Relaxed structures: Pnma PtSi(011) on P63/mmc Ru(0001)

2 cells of PtSi(011) on 12 of Ru(0001), with [100] along [11-20]; the film is strained by +1.0% and −3.8% in the plane and +1.8% along its normal. The learned potential PET-MAD placed the film on the substrate, for up to three pairs of terminations. DFT then relaxed up to 6 Å on each side of the interface, with the rest of the substrate held and the rest of the film rigid, and the same atoms of each slab alone.

The interface (32 Pt, 72 Ru and 32 Si atoms), relaxed in r2SCAN+rVV10:
136
Lattice="-5.3983 0 0 0 -14.0253 0 0 0 38.4" pbc="T T F"
Ru -5.397 -12.468 7.418
Ru -2.698 -12.468 7.418
Ru -4.048 -10.131 7.418
Ru -1.349 -10.131 7.418
Ru -5.397 -7.793 7.418
Ru -2.698 -7.793 7.418
Ru -4.048 -5.455 7.418
Ru -1.349 -5.455 7.418
Ru -5.397 -3.118 7.418
Ru -2.698 -3.118 7.418
Ru -4.048 -0.78 7.418
Ru -1.349 -0.78 7.418
Ru -4.049 -13.246 9.47
Ru -1.349 -13.246 9.47
Ru -2.699 -10.908 9.47
Ru 0 -10.908 9.47
Ru -4.049 -8.571 9.47
Ru -1.349 -8.571 9.47
Ru -2.699 -6.233 9.47
Ru 0 -6.233 9.47
Ru -4.049 -3.896 9.47
Ru -1.349 -3.896 9.47
Ru -2.699 -1.558 9.47
Ru 0 -1.558 9.47
Ru -2.7 -12.468 11.622
Ru -0.001 -12.468 11.622
Ru -4.049 -10.13 11.622
Ru -1.35 -10.13 11.622
Ru -2.7 -7.793 11.622
Ru -0.001 -7.793 11.622
Ru -4.049 -5.455 11.622
Ru -1.35 -5.455 11.622
Ru -2.7 -3.118 11.622
Ru -0.001 -3.118 11.622
Ru -4.049 -0.78 11.622
Ru -1.35 -0.78 11.622
Ru -4.037 -13.23 13.748
Ru -1.343 -13.234 13.74
Ru -2.698 -10.901 13.744
Ru -2.683 -1.576 13.736
Ru -5.394 -10.895 13.772
Ru -4.046 -8.575 13.757
Ru -1.365 -8.564 13.771
Ru -2.715 -6.225 13.756
Ru -0.012 -6.222 13.769
Ru -4.053 -3.89 13.757
Ru -1.361 -3.888 13.771
Ru -0.004 -1.56 13.754
Ru -4.001 -0.796 15.797
Ru -5.385 -12.472 15.859
Ru -2.663 -12.442 15.857
Ru -4.03 -10.139 15.939
Ru -1.361 -10.144 15.889
Ru -2.739 -7.765 15.868
Ru 0 -7.83 15.872
Ru -4.064 -5.446 15.891
Ru -1.409 -5.441 15.882
Ru -2.706 -3.121 15.921
Ru -0.014 -3.132 15.914
Ru -1.351 -0.766 15.871
Ru -3.935 -13.298 17.857
Ru -1.387 -8.548 17.897
Ru -0.139 -6.281 17.885
Ru -5.36 -1.476 17.858
Ru -2.654 -1.548 17.939
Ru -1.355 -13.242 17.956
Ru -5.394 -10.886 18.023
Ru -2.682 -10.929 17.985
Ru -4.049 -8.594 17.994
Ru -2.722 -6.238 18.019
Ru -4.05 -3.895 17.998
Ru -1.396 -3.891 18.026
Si -5.014 -12.669 19.764
Si -0.259 -9.245 19.831
Si -4.53 -5.641 19.821
Si -0.368 -2.463 19.845
Pt -3.916 -0.765 20.34
Pt -1.175 -7.102 20.469
Pt -3.908 -10.642 20.67
Pt -1.236 -0.237 20.696
Pt -3.842 -3.593 20.83
Pt -1.241 -11.328 20.911
Pt -3.885 -7.761 20.917
Pt -1.144 -4.326 21.024
Si -3.026 -12.818 21.575
Si -2.133 -9.175 21.68
Si -2.892 -5.73 21.798
Si -2.194 -2.156 21.778
Si -0.224 -7.428 22.728
Si -4.889 -10.927 22.826
Si -0.224 -0.413 22.827
Si -4.886 -3.936 22.909
Pt -3.925 -8.843 23.739
Pt -1.203 -5.385 23.728
Pt -3.903 -1.856 23.722
Pt -1.19 -12.343 23.772
Pt -3.884 -13.004 23.879
Pt -1.227 -9.45 23.983
Pt -3.9 -5.97 24.056
Pt -1.207 -2.451 24.069
Si -2.955 -10.908 24.849
Si -2.156 -7.396 24.897
Si -2.938 -3.884 24.905
Si -2.175 -0.352 24.882
Si -0.234 -12.608 25.946
Si -4.858 -9.101 25.945
Si -0.234 -5.595 25.946
Si -4.858 -2.088 25.945
Pt -1.199 -10.547 26.851
Pt -3.894 -7.043 26.851
Pt -1.199 -3.535 26.851
Pt -3.894 -0.03 26.851
Pt -3.913 -11.1 27.112
Pt -1.181 -7.593 27.113
Pt -3.913 -4.088 27.112
Pt -1.181 -0.581 27.113
Si -2.209 -12.558 28.024
Si -2.884 -9.053 28.025
Si -2.209 -5.546 28.024
Si -2.884 -2.041 28.025
Si -4.88 -7.313 29.148
Si -4.88 -0.3 29.148
Si -0.216 -10.819 29.151
Si -0.216 -3.806 29.151
Pt -3.862 -12.277 29.956
Pt -1.235 -8.77 29.956
Pt -3.862 -5.265 29.956
Pt -1.235 -1.757 29.956
Pt -1.192 -12.851 30.152
Pt -3.905 -9.345 30.154
Pt -1.192 -5.839 30.152
Pt -3.905 -2.332 30.154
Si -2.118 -10.781 31.024
Si -2.973 -7.275 31.022
Si -2.118 -3.768 31.024
Si -2.973 -0.262 31.022

The strained slab of Pnma PtSi(011) alone (32 Pt and 32 Si atoms), relaxed in r2SCAN+rVV10:
64
Lattice="-5.3983 0 0 0 -14.0253 0 0 0 25.6" pbc="T T F"
Si -4.86 -12.727 7.127
Si -0.279 -9.22 7.126
Si -4.86 -5.714 7.127
Si -0.279 -2.208 7.126
Pt -3.922 -10.647 8.102
Pt -1.217 -7.141 8.102
Pt -3.922 -3.634 8.102
Pt -1.217 -0.128 8.102
Pt -1.181 -11.271 8.282
Pt -3.958 -7.765 8.281
Pt -1.181 -4.258 8.282
Pt -3.958 -0.752 8.281
Si -2.958 -12.706 9.043
Si -2.18 -9.199 9.043
Si -2.958 -5.693 9.043
Si -2.181 -2.186 9.043
Si -4.948 -10.977 10.196
Si -0.19 -7.471 10.196
Si -4.948 -3.965 10.196
Si -0.19 -0.458 10.196
Pt -1.217 -12.44 11.132
Pt -3.92 -8.934 11.131
Pt -1.217 -5.427 11.132
Pt -3.92 -1.921 11.13
Pt -3.906 -13.01 11.366
Pt -1.231 -9.503 11.367
Pt -3.906 -5.998 11.366
Pt -1.231 -2.491 11.367
Si -2.949 -10.945 12.258
Si -2.188 -7.439 12.258
Si -2.949 -3.932 12.258
Si -2.188 -0.426 12.258
Si -0.256 -12.68 13.322
Si -4.88 -9.173 13.32
Si -0.256 -5.668 13.322
Si -4.88 -2.161 13.32
Pt -1.221 -10.62 14.226
Pt -3.916 -7.115 14.226
Pt -1.221 -3.607 14.226
Pt -3.916 -0.103 14.226
Pt -3.934 -11.173 14.488
Pt -1.202 -7.666 14.489
Pt -3.934 -4.16 14.488
Pt -1.202 -0.653 14.489
Si -2.231 -12.631 15.4
Si -2.906 -9.126 15.401
Si -2.231 -5.618 15.4
Si -2.906 -2.113 15.401
Si -0.238 -10.891 16.527
Si -4.902 -7.385 16.524
Si -0.238 -3.878 16.527
Si -4.902 -0.373 16.524
Pt -3.884 -12.35 17.332
Pt -1.257 -8.842 17.331
Pt -3.884 -5.337 17.332
Pt -1.257 -1.83 17.331
Pt -1.214 -12.924 17.528
Pt -3.927 -9.417 17.529
Pt -1.214 -5.911 17.528
Pt -3.927 -2.405 17.529
Si -2.14 -10.854 18.4
Si -2.995 -7.347 18.398
Si -2.14 -3.841 18.4
Si -2.995 -0.335 18.398
